Relaxed surfaces of LaPd4As2 (P42/mnm)

Miller indices refer to the conventional cell with roughly a = 7.9 Å, c = 4.1 Å. A slab's termination, or an adsorbate's site, needn't be the most stable one. Unless it was free, the lattice is the bulk crystal's, which may come from another functional.

A (211) slab (16 As, 8 La and 32 Pd atoms), relaxed in r2SCAN:
56
Lattice="8.8286 0 0 -3.7543 10.6568 0 0 0 25.4186" pbc="T T F"
As 4.426 1.995 8.005
As -0.069 1.715 8.142
Pd 1.84 10.446 8.072
Pd 2.087 2.885 8.613
Pd 3.392 7.958 8.598
La 5.021 4.951 8.742
La -1.263 10.332 8.745
Pd 1.668 5.815 8.858
As 0.979 8.225 8.885
Pd -0.41 4.039 8.967
Pd -1.033 6.735 9.064
Pd 6.595 1.999 9.42
As 5.713 8.036 9.382
Pd 4.421 10.377 9.541
Pd 4.013 2.168 10.495
As 2.645 4.342 10.626
Pd 1.647 10.321 10.777
As 6.935 4.009 10.957
Pd 0.285 5.464 11.257
Pd -0.095 8.254 11.282
La 0.666 2.081 11.379
Pd 6.435 6.481 11.438
La 3.154 7.388 11.405
Pd -2.819 9.226 11.624
As 3.089 0.065 11.775
Pd 4.747 4.392 12.143
As 3.831 10.39 12.056
Pd 6.162 1.898 12.305
Pd 2.109 4.587 13.113
Pd 3.525 2.094 13.275
As 0.686 6.753 13.363
As 5.183 6.42 13.644
Pd -1.492 7.916 13.795
Pd 1.836 0.005 13.981
La -1.223 4.405 14.04
La 1.364 9.754 14.014
Pd 4.613 8.889 14.137
Pd 7.987 1.021 14.162
As 1.337 2.477 14.461
Pd 2.87 6.821 14.641
As 5.626 2.143 14.793
Pd 4.258 4.318 14.924
Pd 0.096 6.765 15.878
Pd 1.677 4.487 15.998
As -1.196 9.106 16.036
Pd -3.279 10.407 16.354
Pd -0.147 2.447 16.452
As 3.538 8.917 16.533
Pd 6.604 0.67 16.56
La 3.251 1.535 16.677
La 5.78 6.81 16.674
Pd 6.185 3.6 16.806
Pd 1.126 9.184 16.82
As -0.488 4.771 17.276
Pd 2.677 6.697 17.347
As 3.846 4.491 17.413

A (211) slab with H added as an adsorbate (16 As, 1 H, 8 La and 32 Pd atoms), relaxed in r2SCAN with the first 28 atoms held:
57
Lattice="8.8286 0 0 -3.7543 10.6568 0 0 0 25.4186" pbc="T T F"
As 4.426 1.995 6.755
Pd 1.84 10.446 6.822
As -0.069 1.715 6.892
Pd 3.392 7.958 7.348
Pd 2.087 2.885 7.363
La 5.021 4.951 7.492
La -1.263 10.332 7.495
Pd 1.668 5.815 7.608
As 0.979 8.225 7.635
Pd -0.41 4.039 7.717
Pd -1.033 6.735 7.814
As 5.713 8.036 8.132
Pd 6.595 1.999 8.17
Pd 4.421 10.377 8.291
Pd 4.013 2.168 9.245
As 2.645 4.342 9.376
Pd 1.647 10.321 9.527
As 6.935 4.009 9.707
Pd 0.285 5.464 10.007
Pd -0.095 8.254 10.032
La 0.666 2.081 10.129
Pd 6.435 6.481 10.188
La 3.154 7.388 10.155
Pd -2.819 9.226 10.374
As 3.089 0.065 10.525
As 3.831 10.39 10.806
Pd 4.747 4.392 10.893
Pd 6.162 1.898 11.055
Pd 2.096 4.554 11.857
Pd 3.525 2.086 12.032
As 0.694 6.761 12.097
As 5.184 6.426 12.394
Pd -1.495 7.904 12.524
Pd 1.836 -0.001 12.745
La -1.217 4.406 12.78
La 1.367 9.76 12.763
Pd 7.996 1.034 12.927
Pd 4.64 8.902 12.95
As 1.324 2.467 13.231
Pd 2.875 6.803 13.359
As 5.637 2.12 13.543
Pd 4.266 4.304 13.657
Pd 0.111 6.767 14.598
Pd 1.688 4.478 14.727
As -1.208 9.078 14.756
Pd -3.289 10.366 15.205
Pd 6.596 0.676 15.333
As 3.523 8.905 15.279
Pd -0.095 2.431 15.376
La 5.785 6.797 15.431
La 3.241 1.525 15.459
Pd 6.188 3.598 15.522
Pd 1.112 9.188 15.556
As -0.504 4.786 15.982
As 3.843 4.49 16.146
Pd 2.67 6.696 16.064
H 0.79 1.066 16.212

A (211) slab with H added as an adsorbate (16 As, 1 H, 8 La and 32 Pd atoms), relaxed in r2SCAN with the first 28 atoms held:
57
Lattice="8.8286 0 0 -3.7543 10.6568 0 0 0 25.4186" pbc="T T F"
As 4.426 1.995 6.755
Pd 1.84 10.446 6.822
As -0.069 1.715 6.892
Pd 3.392 7.958 7.348
Pd 2.087 2.885 7.363
La 5.021 4.951 7.492
La -1.263 10.332 7.495
Pd 1.668 5.815 7.608
As 0.979 8.225 7.635
Pd -0.41 4.039 7.717
Pd -1.033 6.735 7.814
As 5.713 8.036 8.132
Pd 6.595 1.999 8.17
Pd 4.421 10.377 8.291
Pd 4.013 2.168 9.245
As 2.645 4.342 9.376
Pd 1.647 10.321 9.527
As 6.935 4.009 9.707
Pd 0.285 5.464 10.007
Pd -0.095 8.254 10.032
La 0.666 2.081 10.129
Pd 6.435 6.481 10.188
La 3.154 7.388 10.155
Pd -2.819 9.226 10.374
As 3.089 0.065 10.525
As 3.831 10.39 10.806
Pd 4.747 4.392 10.893
Pd 6.162 1.898 11.055
Pd 2.12 4.596 11.861
Pd 3.521 2.097 12.023
As 0.687 6.752 12.111
As 5.192 6.422 12.402
Pd -1.49 7.923 12.547
Pd 1.826 0.012 12.721
La -1.224 4.402 12.785
La 1.358 9.759 12.791
Pd 4.614 8.884 12.871
Pd 7.937 0.995 12.954
As 1.313 2.477 13.187
Pd 2.88 6.828 13.394
As 5.631 2.141 13.545
Pd 4.268 4.315 13.675
Pd 0.152 6.834 14.62
Pd 1.675 4.495 14.725
As -1.173 9.115 14.788
Pd -3.278 10.382 15.096
Pd -0.133 2.448 15.199
As 3.562 8.86 15.254
Pd 6.631 0.654 15.388
La 3.21 1.578 15.417
La 5.832 6.783 15.442
Pd 6.19 3.591 15.56
Pd 1.149 9.161 15.693
As -0.487 4.798 15.99
Pd 2.673 6.682 16.1
As 3.85 4.491 16.161
H 5.212 0.135 16.254

A (211) slab with H added as an adsorbate (16 As, 1 H, 8 La and 32 Pd atoms), relaxed in r2SCAN with the first 28 atoms held:
57
Lattice="8.8286 0 0 -3.7543 10.6568 0 0 0 25.4186" pbc="T T F"
As 4.426 1.995 6.755
Pd 1.84 10.446 6.822
As -0.069 1.715 6.892
Pd 3.392 7.958 7.348
Pd 2.087 2.885 7.363
La 5.021 4.951 7.492
La -1.263 10.332 7.495
Pd 1.668 5.815 7.608
As 0.979 8.225 7.635
Pd -0.41 4.039 7.717
Pd -1.033 6.735 7.814
As 5.713 8.036 8.132
Pd 6.595 1.999 8.17
Pd 4.421 10.377 8.291
Pd 4.013 2.168 9.245
As 2.645 4.342 9.376
Pd 1.647 10.321 9.527
As 6.935 4.009 9.707
Pd 0.285 5.464 10.007
Pd -0.095 8.254 10.032
La 0.666 2.081 10.129
Pd 6.435 6.481 10.188
La 3.154 7.388 10.155
Pd -2.819 9.226 10.374
As 3.089 0.065 10.525
As 3.831 10.39 10.806
Pd 4.747 4.392 10.893
Pd 6.162 1.898 11.055
Pd 2.103 4.564 11.856
Pd 3.533 2.083 12.029
As 0.693 6.753 12.11
As 5.184 6.414 12.394
Pd -1.497 7.907 12.528
La 1.355 9.76 12.748
Pd -1.924 10.653 12.743
La -1.227 4.401 12.785
Pd 8.001 1.027 12.925
Pd 4.623 8.889 12.894
As 1.342 2.464 13.222
Pd 2.881 6.802 13.389
As 5.63 2.11 13.561
Pd 4.261 4.296 13.665
Pd 0.104 6.803 14.606
Pd 1.665 4.498 14.702
As -1.214 9.097 14.773
As 3.5 8.863 15.23
Pd -3.285 10.376 15.184
Pd -0.086 2.473 15.313
Pd 6.642 0.677 15.376
La 3.252 1.534 15.446
La 5.775 6.797 15.432
Pd 6.194 3.622 15.535
Pd 1.111 9.227 15.542
As -0.492 4.824 16.008
H 8.352 0.909 16.13
As 3.828 4.498 16.144
Pd 2.625 6.682 16.097

A (211) slab with CO added as an adsorbate (16 As, 1 C, 8 La, 1 O and 32 Pd atoms), relaxed in r2SCAN with the first 28 atoms held:
58
Lattice="8.8286 0 0 -3.7543 10.6568 0 0 0 25.4186" pbc="T T F"
As 4.426 1.995 6.755
Pd 1.84 10.446 6.822
As -0.069 1.715 6.892
Pd 3.392 7.958 7.348
Pd 2.087 2.885 7.363
La 5.021 4.951 7.492
La -1.263 10.332 7.495
Pd 1.668 5.815 7.608
As 0.979 8.225 7.635
Pd -0.41 4.039 7.717
Pd -1.033 6.735 7.814
As 5.713 8.036 8.132
Pd 6.595 1.999 8.17
Pd 4.421 10.377 8.291
Pd 4.013 2.168 9.245
As 2.645 4.342 9.376
Pd 1.647 10.321 9.527
As 6.935 4.009 9.707
Pd 0.285 5.464 10.007
Pd -0.095 8.254 10.032
La 0.666 2.081 10.129
Pd 6.435 6.481 10.188
La 3.154 7.388 10.155
Pd -2.819 9.226 10.374
As 3.089 0.065 10.525
As 3.831 10.39 10.806
Pd 4.747 4.392 10.893
Pd 6.162 1.898 11.055
Pd 2.091 4.546 11.864
Pd 3.526 2.074 12.036
As 0.703 6.769 12.089
As 5.177 6.423 12.397
Pd -1.503 7.895 12.523
La -1.207 4.427 12.765
La 1.359 9.764 12.756
Pd -1.929 10.655 12.784
Pd 8.011 1.062 12.926
Pd 4.625 8.908 12.927
As 1.34 2.453 13.253
Pd 2.874 6.797 13.383
As 5.666 2.137 13.513
Pd 4.256 4.3 13.659
Pd 0.113 6.747 14.584
Pd 1.666 4.425 14.746
As -1.206 9.069 14.74
As 3.481 8.842 15.227
Pd 6.544 0.644 15.311
Pd -3.305 10.338 15.279
La 5.787 6.783 15.442
La 3.371 1.511 15.508
Pd -0.101 2.377 15.529
Pd 6.199 3.598 15.493
Pd 1.092 9.154 15.566
As -0.51 4.793 16.003
As 3.843 4.487 16.146
Pd 2.637 6.656 16.086
C 0.815 1.018 16.683
O 1.593 1.147 17.576

A (221) slab (32 As, 16 La and 64 Pd atoms), relaxed in r2SCAN:
112
Lattice="11.2988 0 0 0.4352 19.3123 0 0 0 24.8" pbc="T T F"
As 1.738 7.292 7.913
As 7.582 17.016 7.873
La 11.642 19.234 8.098
As 0.42 2.926 8.815
As 3.156 18.146 8.8
Pd 2.578 9.416 8.942
Pd 9.867 16.666 8.884
Pd 8.496 19.109 8.929
Pd 1.981 5.034 9.01
La 10.205 5.594 9.038
Pd 3.964 6.953 8.995
As 8.678 8.272 8.978
Pd 11.236 8.621 9.037
As 6.146 12.783 8.954
Pd 7.811 14.771 8.985
La 4.642 15.467 9.003
Pd 1.366 16.375 9.031
Pd 5.789 18.415 8.969
Pd 9.275 2.332 9.068
Pd 6.852 6.574 9.132
Pd 3.75 12.079 9.098
Pd 10.901 14.119 9.432
Pd 6.438 1.985 9.501
Pd 0.961 11.643 9.527
As 2.055 13.872 9.527
As 7.501 4.195 9.564
Pd 5.037 4.433 9.593
La 8.697 11.27 9.942
La 3.007 1.673 10.047
As 4.561 8.933 10.265
As 10.242 18.468 10.568
Pd 6.934 8.674 10.903
Pd 10.967 1.373 10.972
Pd 5.548 11.116 10.956
Pd 1.468 18.278 11.005
As 11.358 10.017 11.134
As 9.063 14.177 11.112
As 5.585 0.358 11.188
Pd 0.718 3.898 11.221
As 3.175 4.567 11.2
La 7.553 16.959 11.195
Pd 4.183 17.902 11.199
La 1.749 7.341 11.261
Pd 9.647 8.157 11.29
Pd 6.577 13.679 11.261
Pd 10.99 16.1 11.349
Pd 8.198 1.043 11.432
Pd 2.807 10.622 11.386
Pd 5.141 6.56 11.454
Pd 9.192 3.589 11.597
Pd 3.734 13.269 11.622
Pd 2.402 15.641 11.563
Pd 7.858 5.963 11.653
As 10.353 5.784 12.122
As 4.871 15.487 12.114
La 5.876 3.32 12.437
La 0.426 12.937 12.363
As 1.432 0.77 12.686
As 7.248 10.473 12.678
Pd 9.743 10.294 13.147
Pd 3.9 0.615 13.237
Pd 2.568 2.988 13.178
Pd 8.409 12.668 13.203
Pd 1.162 9.697 13.346
Pd 3.495 5.634 13.414
Pd 9.403 15.214 13.368
Pd 6.611 0.157 13.451
Pd 11.024 2.578 13.539
Pd 7.954 8.099 13.509
La 4.554 8.916 13.538
As 3.127 11.69 13.6
Pd 5.584 12.359 13.579
As 0.717 15.899 13.611
Pd 2.554 17.667 13.601
La 10.483 18.61 13.605
As 8.538 2.08 13.688
As 6.243 6.24 13.666
Pd 0.754 5.141 13.844
Pd 6.635 14.884 13.827
Pd 5.269 17.291 13.795
Pd 10.667 7.583 13.896
As 7.794 17.101 14.232
As 1.741 7.324 14.535
La 3.295 14.583 14.753
La 8.904 4.987 14.858
Pd 1.265 11.824 15.207
As 10.1 12.061 15.236
As 4.247 2.385 15.273
Pd 5.341 4.614 15.273
Pd 11.163 14.272 15.299
Pd 6.7 2.137 15.368
Pd 2.552 4.178 15.702
Pd 10.749 9.683 15.668
Pd 8.326 13.925 15.732
La 1.66 0.79 15.797
Pd 9.79 1.485 15.815
As 0.156 3.473 15.846
Pd 6.366 7.636 15.762
As 8.923 7.985 15.822
Pd 2.338 9.304 15.805
La 7.396 10.662 15.762
Pd 4.321 11.223 15.79
Pd 0.948 17.154 15.831
Pd 5.372 19.194 15.769
Pd 3.724 6.841 15.858
Pd 9.54 16.46 15.871
Pd 8.169 18.903 15.916
As 5.882 13.331 15.985
As 3.582 17.423 16
La 6.395 16.335 16.702
As 4.564 8.965 16.887
As 10.455 18.553 16.927

A (221) slab with H added as an adsorbate (32 As, 1 H, 16 La and 64 Pd atoms), relaxed in r2SCAN with the first 57 atoms held:
113
Lattice="11.2988 0 0 0.4352 19.3123 0 0 0 24.8" pbc="T T F"
As 7.582 17.016 6.623
As 1.738 7.292 6.663
La 11.642 19.234 6.848
As 3.156 18.146 7.55
As 0.42 2.926 7.565
Pd 9.867 16.666 7.634
Pd 3.964 6.953 7.745
As 8.678 8.272 7.728
Pd 2.578 9.416 7.692
As 6.146 12.783 7.704
Pd 7.811 14.771 7.735
Pd 5.789 18.415 7.719
Pd 8.496 19.109 7.679
Pd 9.275 2.332 7.818
Pd 1.981 5.034 7.76
La 10.205 5.594 7.788
Pd 11.236 8.621 7.787
Pd 3.75 12.079 7.848
La 4.642 15.467 7.753
Pd 1.366 16.375 7.781
Pd 6.852 6.574 7.882
Pd 10.901 14.119 8.182
Pd 6.438 1.985 8.251
As 7.501 4.195 8.314
Pd 5.037 4.433 8.343
Pd 0.961 11.643 8.277
As 2.055 13.872 8.277
La 8.697 11.27 8.692
La 3.007 1.673 8.797
As 4.561 8.933 9.015
As 10.242 18.468 9.318
Pd 10.967 1.373 9.722
Pd 6.934 8.674 9.653
Pd 5.548 11.116 9.706
Pd 1.468 18.278 9.755
As 5.585 0.358 9.938
As 3.175 4.567 9.95
As 11.358 10.017 9.884
As 9.063 14.177 9.862
La 7.553 16.959 9.945
Pd 4.183 17.902 9.949
Pd 0.718 3.898 9.971
La 1.749 7.341 10.011
Pd 9.647 8.157 10.04
Pd 6.577 13.679 10.011
Pd 2.807 10.622 10.136
Pd 10.99 16.1 10.099
Pd 8.198 1.043 10.182
Pd 5.141 6.56 10.204
Pd 9.192 3.589 10.347
Pd 2.402 15.641 10.313
Pd 7.858 5.963 10.403
Pd 3.734 13.269 10.372
As 10.353 5.784 10.872
As 4.871 15.487 10.864
La 0.426 12.937 11.113
La 5.876 3.32 11.187
As 1.42 0.761 11.449
As 7.246 10.47 11.428
Pd 2.56 2.978 11.928
Pd 9.737 10.29 11.902
Pd 3.894 0.618 11.979
Pd 8.404 12.667 11.953
Pd 1.157 9.713 12.094
Pd 9.398 15.214 12.115
Pd 6.601 0.214 12.223
Pd 3.565 5.57 12.194
Pd 11.015 2.582 12.29
Pd 7.949 8.094 12.257
La 4.553 8.913 12.288
Pd 5.584 12.36 12.33
As 8.534 2.062 12.438
As 6.228 6.238 12.416
As 3.125 11.688 12.352
As 0.713 15.898 12.363
Pd 2.558 17.658 12.357
La 10.48 18.606 12.354
Pd 5.277 17.302 12.532
Pd 0.773 5.14 12.574
Pd 10.673 7.578 12.647
Pd 6.631 14.887 12.577
As 7.787 17.112 12.976
As 1.76 7.322 13.258
La 3.294 14.583 13.501
La 8.89 4.976 13.596
As 4.206 2.373 14.021
Pd 1.266 11.829 13.961
As 10.099 12.05 13.984
Pd 11.155 14.266 14.043
Pd 5.344 4.614 14.114
Pd 6.689 2.138 14.187
Pd 2.535 4.176 14.449
Pd 10.76 9.676 14.418
Pd 6.362 7.637 14.513
Pd 2.334 9.301 14.548
La 7.393 10.663 14.512
Pd 4.319 11.22 14.537
Pd 8.323 13.924 14.479
Pd 5.353 19.193 14.509
La 1.631 0.773 14.565
Pd 9.795 1.476 14.571
As 0.142 3.475 14.594
Pd 3.717 6.84 14.616
As 8.927 7.988 14.558
Pd 9.536 16.46 14.612
Pd 0.946 17.149 14.588
H 6.784 3.805 14.692
As 5.881 13.332 14.734
Pd 8.161 18.899 14.67
As 3.574 17.411 14.762
La 6.393 16.338 15.448
As 4.559 8.965 15.637
As 10.448 18.546 15.679

A (221) slab with H added as an adsorbate (32 As, 1 H, 16 La and 64 Pd atoms), relaxed in r2SCAN with the first 57 atoms held:
113
Lattice="11.2988 0 0 0.4352 19.3123 0 0 0 24.8" pbc="T T F"
As 7.582 17.016 6.623
As 1.738 7.292 6.663
La 11.642 19.234 6.848
As 3.156 18.146 7.55
As 0.42 2.926 7.565
Pd 9.867 16.666 7.634
Pd 3.964 6.953 7.745
As 8.678 8.272 7.728
Pd 2.578 9.416 7.692
As 6.146 12.783 7.704
Pd 7.811 14.771 7.735
Pd 5.789 18.415 7.719
Pd 8.496 19.109 7.679
Pd 9.275 2.332 7.818
Pd 1.981 5.034 7.76
La 10.205 5.594 7.788
Pd 11.236 8.621 7.787
Pd 3.75 12.079 7.848
La 4.642 15.467 7.753
Pd 1.366 16.375 7.781
Pd 6.852 6.574 7.882
Pd 10.901 14.119 8.182
Pd 6.438 1.985 8.251
As 7.501 4.195 8.314
Pd 5.037 4.433 8.343
Pd 0.961 11.643 8.277
As 2.055 13.872 8.277
La 8.697 11.27 8.692
La 3.007 1.673 8.797
As 4.561 8.933 9.015
As 10.242 18.468 9.318
Pd 10.967 1.373 9.722
Pd 6.934 8.674 9.653
Pd 5.548 11.116 9.706
Pd 1.468 18.278 9.755
As 5.585 0.358 9.938
As 3.175 4.567 9.95
As 11.358 10.017 9.884
As 9.063 14.177 9.862
La 7.553 16.959 9.945
Pd 4.183 17.902 9.949
Pd 0.718 3.898 9.971
La 1.749 7.341 10.011
Pd 9.647 8.157 10.04
Pd 6.577 13.679 10.011
Pd 2.807 10.622 10.136
Pd 10.99 16.1 10.099
Pd 8.198 1.043 10.182
Pd 5.141 6.56 10.204
Pd 9.192 3.589 10.347
Pd 2.402 15.641 10.313
Pd 7.858 5.963 10.403
Pd 3.734 13.269 10.372
As 10.353 5.784 10.872
As 4.871 15.487 10.864
La 0.426 12.937 11.113
La 5.876 3.32 11.187
As 1.433 0.766 11.437
As 7.247 10.471 11.429
Pd 2.56 2.984 11.923
Pd 9.744 10.293 11.898
Pd 3.904 0.612 12.018
Pd 8.408 12.665 11.95
Pd 1.163 9.7 12.097
Pd 9.399 15.216 12.114
Pd 6.617 0.135 12.211
Pd 3.49 5.64 12.159
Pd 11.013 2.584 12.285
Pd 7.958 8.103 12.26
La 4.555 8.918 12.287
Pd 5.583 12.354 12.327
Pd 2.546 17.669 12.341
As 8.518 2.083 12.449
As 6.25 6.25 12.411
As 3.124 11.687 12.35
As 0.719 15.894 12.36
La 10.489 18.611 12.351
Pd 0.75 5.14 12.587
Pd 10.67 7.583 12.648
Pd 6.63 14.881 12.572
Pd 5.264 17.294 12.553
As 7.792 17.088 12.989
As 1.744 7.323 13.281
La 3.299 14.575 13.501
La 8.9 4.978 13.607
As 4.211 2.41 13.982
Pd 5.351 4.607 13.999
Pd 1.265 11.823 13.96
As 10.1 12.061 13.984
Pd 11.16 14.273 14.05
Pd 6.684 2.117 14.184
Pd 2.546 4.204 14.446
Pd 10.751 9.682 14.42
Pd 6.372 7.635 14.513
La 7.403 10.658 14.511
Pd 4.321 11.215 14.538
Pd 8.323 13.936 14.479
La 1.659 0.787 14.55
Pd 9.821 1.456 14.552
As 0.161 3.474 14.588
Pd 3.733 6.838 14.602
As 8.93 7.978 14.572
Pd 2.338 9.299 14.557
Pd 9.553 16.472 14.606
Pd 0.967 17.12 14.582
Pd 5.367 19.189 14.608
As 5.882 13.318 14.727
As 3.584 17.415 14.732
Pd 8.179 18.873 14.775
H 6.398 0.641 15.311
La 6.401 16.316 15.46
As 4.567 8.96 15.637
As 10.5 18.536 15.683

A (221) slab with H added as an adsorbate (32 As, 1 H, 16 La and 64 Pd atoms), relaxed in r2SCAN with the first 57 atoms held:
113
Lattice="11.2988 0 0 0.4352 19.3123 0 0 0 24.8" pbc="T T F"
As 7.582 17.016 6.623
As 1.738 7.292 6.663
La 11.642 19.234 6.848
As 3.156 18.146 7.55
As 0.42 2.926 7.565
Pd 9.867 16.666 7.634
Pd 3.964 6.953 7.745
As 8.678 8.272 7.728
Pd 2.578 9.416 7.692
As 6.146 12.783 7.704
Pd 7.811 14.771 7.735
Pd 5.789 18.415 7.719
Pd 8.496 19.109 7.679
Pd 9.275 2.332 7.818
Pd 1.981 5.034 7.76
La 10.205 5.594 7.788
Pd 11.236 8.621 7.787
Pd 3.75 12.079 7.848
La 4.642 15.467 7.753
Pd 1.366 16.375 7.781
Pd 6.852 6.574 7.882
Pd 10.901 14.119 8.182
Pd 6.438 1.985 8.251
As 7.501 4.195 8.314
Pd 5.037 4.433 8.343
Pd 0.961 11.643 8.277
As 2.055 13.872 8.277
La 8.697 11.27 8.692
La 3.007 1.673 8.797
As 4.561 8.933 9.015
As 10.242 18.468 9.318
Pd 10.967 1.373 9.722
Pd 6.934 8.674 9.653
Pd 5.548 11.116 9.706
Pd 1.468 18.278 9.755
As 5.585 0.358 9.938
As 3.175 4.567 9.95
As 11.358 10.017 9.884
As 9.063 14.177 9.862
La 7.553 16.959 9.945
Pd 4.183 17.902 9.949
Pd 0.718 3.898 9.971
La 1.749 7.341 10.011
Pd 9.647 8.157 10.04
Pd 6.577 13.679 10.011
Pd 2.807 10.622 10.136
Pd 10.99 16.1 10.099
Pd 8.198 1.043 10.182
Pd 5.141 6.56 10.204
Pd 9.192 3.589 10.347
Pd 2.402 15.641 10.313
Pd 7.858 5.963 10.403
Pd 3.734 13.269 10.372
As 10.353 5.784 10.872
As 4.871 15.487 10.864
La 0.426 12.937 11.113
La 5.876 3.32 11.187
As 1.425 0.776 11.436
As 7.247 10.475 11.427
Pd 9.733 10.293 11.893
Pd 3.888 0.616 11.965
Pd 2.572 3.003 11.957
Pd 8.408 12.672 11.959
Pd 1.153 9.708 12.091
Pd 9.401 15.219 12.117
Pd 6.608 0.155 12.194
Pd 3.476 5.662 12.177
Pd 11.024 2.579 12.284
Pd 7.944 8.095 12.256
La 4.568 8.919 12.273
Pd 5.586 12.365 12.323
As 8.548 2.081 12.43
As 6.247 6.216 12.416
As 3.125 11.69 12.352
As 0.717 15.899 12.36
Pd 2.548 17.67 12.353
La 10.482 18.609 12.355
Pd 5.262 17.294 12.543
Pd 0.749 5.142 12.606
Pd 10.662 7.585 12.641
Pd 6.633 14.891 12.575
As 7.789 17.106 12.98
As 1.721 7.333 13.301
La 3.292 14.589 13.505
La 8.886 4.991 13.611
As 4.25 2.379 13.995
Pd 1.267 11.837 13.959
As 10.1 12.06 13.985
Pd 11.157 14.277 14.048
Pd 6.698 2.156 14.09
Pd 5.318 4.643 14.102
Pd 10.755 9.684 14.412
La 1.656 0.799 14.545
Pd 2.534 4.175 14.528
Pd 6.34 7.657 14.499
Pd 2.362 9.327 14.523
La 7.395 10.673 14.512
Pd 4.311 11.268 14.539
Pd 8.327 13.934 14.482
Pd 5.367 19.203 14.505
Pd 9.786 1.487 14.566
As 0.137 3.476 14.594
As 8.916 7.997 14.56
Pd 9.533 16.47 14.62
Pd 0.941 17.16 14.582
Pd 3.684 6.88 14.704
As 5.885 13.347 14.734
As 3.577 17.43 14.75
Pd 8.162 18.917 14.659
H 3.901 5.149 15.174
La 6.391 16.345 15.452
As 4.571 9.022 15.641
As 10.446 18.557 15.679

A (221) slab with H added as an adsorbate (32 As, 1 H, 16 La and 64 Pd atoms), relaxed in r2SCAN with the first 57 atoms held:
113
Lattice="11.2988 0 0 0.4352 19.3123 0 0 0 24.8" pbc="T T F"
As 7.582 17.016 6.623
As 1.738 7.292 6.663
La 11.642 19.234 6.848
As 3.156 18.146 7.55
As 0.42 2.926 7.565
Pd 9.867 16.666 7.634
Pd 3.964 6.953 7.745
As 8.678 8.272 7.728
Pd 2.578 9.416 7.692
As 6.146 12.783 7.704
Pd 7.811 14.771 7.735
Pd 5.789 18.415 7.719
Pd 8.496 19.109 7.679
Pd 9.275 2.332 7.818
Pd 1.981 5.034 7.76
La 10.205 5.594 7.788
Pd 11.236 8.621 7.787
Pd 3.75 12.079 7.848
La 4.642 15.467 7.753
Pd 1.366 16.375 7.781
Pd 6.852 6.574 7.882
Pd 10.901 14.119 8.182
Pd 6.438 1.985 8.251
As 7.501 4.195 8.314
Pd 5.037 4.433 8.343
Pd 0.961 11.643 8.277
As 2.055 13.872 8.277
La 8.697 11.27 8.692
La 3.007 1.673 8.797
As 4.561 8.933 9.015
As 10.242 18.468 9.318
Pd 10.967 1.373 9.722
Pd 6.934 8.674 9.653
Pd 5.548 11.116 9.706
Pd 1.468 18.278 9.755
As 5.585 0.358 9.938
As 3.175 4.567 9.95
As 11.358 10.017 9.884
As 9.063 14.177 9.862
La 7.553 16.959 9.945
Pd 4.183 17.902 9.949
Pd 0.718 3.898 9.971
La 1.749 7.341 10.011
Pd 9.647 8.157 10.04
Pd 6.577 13.679 10.011
Pd 2.807 10.622 10.136
Pd 10.99 16.1 10.099
Pd 8.198 1.043 10.182
Pd 5.141 6.56 10.204
Pd 9.192 3.589 10.347
Pd 2.402 15.641 10.313
Pd 7.858 5.963 10.403
Pd 3.734 13.269 10.372
As 10.353 5.784 10.872
As 4.871 15.487 10.864
La 0.426 12.937 11.113
La 5.876 3.32 11.187
As 1.431 0.768 11.437
As 7.249 10.464 11.428
Pd 2.567 2.981 11.926
Pd 9.762 10.292 11.927
Pd 8.395 12.655 11.929
Pd 3.903 0.612 11.989
Pd 1.178 9.667 12.109
Pd 9.4 15.209 12.111
Pd 6.615 0.152 12.201
Pd 3.504 5.623 12.161
Pd 11.024 2.575 12.29
Pd 7.953 8.097 12.251
La 4.559 8.929 12.282
As 3.109 11.708 12.346
Pd 5.577 12.357 12.333
As 8.537 2.078 12.438
As 6.24 6.238 12.416
As 0.726 15.909 12.355
Pd 2.56 17.671 12.351
La 10.482 18.609 12.354
Pd 5.273 17.288 12.547
Pd 0.76 5.135 12.586
Pd 6.632 14.88 12.574
Pd 10.667 7.576 12.653
As 7.798 17.096 12.982
As 1.738 7.309 13.297
La 3.292 14.571 13.51
La 8.905 4.98 13.611
As 4.247 2.383 14.021
Pd 5.35 4.609 14.027
Pd 1.285 11.792 14.037
As 10.101 12.062 13.955
Pd 11.181 14.259 14.019
Pd 6.7 2.129 14.119
Pd 2.554 4.18 14.449
La 1.663 0.787 14.548
Pd 6.39 7.596 14.518
Pd 10.749 9.666 14.494
La 7.413 10.658 14.515
Pd 4.341 11.173 14.522
Pd 8.336 13.923 14.463
Pd 5.374 19.187 14.52
Pd 9.793 1.477 14.565
As 0.158 3.469 14.597
Pd 3.747 6.84 14.583
As 8.921 7.972 14.568
Pd 9.554 16.451 14.612
Pd 0.957 17.148 14.581
Pd 2.348 9.25 14.658
As 5.895 13.319 14.728
Pd 8.173 18.894 14.667
As 3.583 17.415 14.751
H 0.984 10.338 15.136
La 6.394 16.332 15.448
As 4.613 8.934 15.647
As 10.459 18.546 15.675
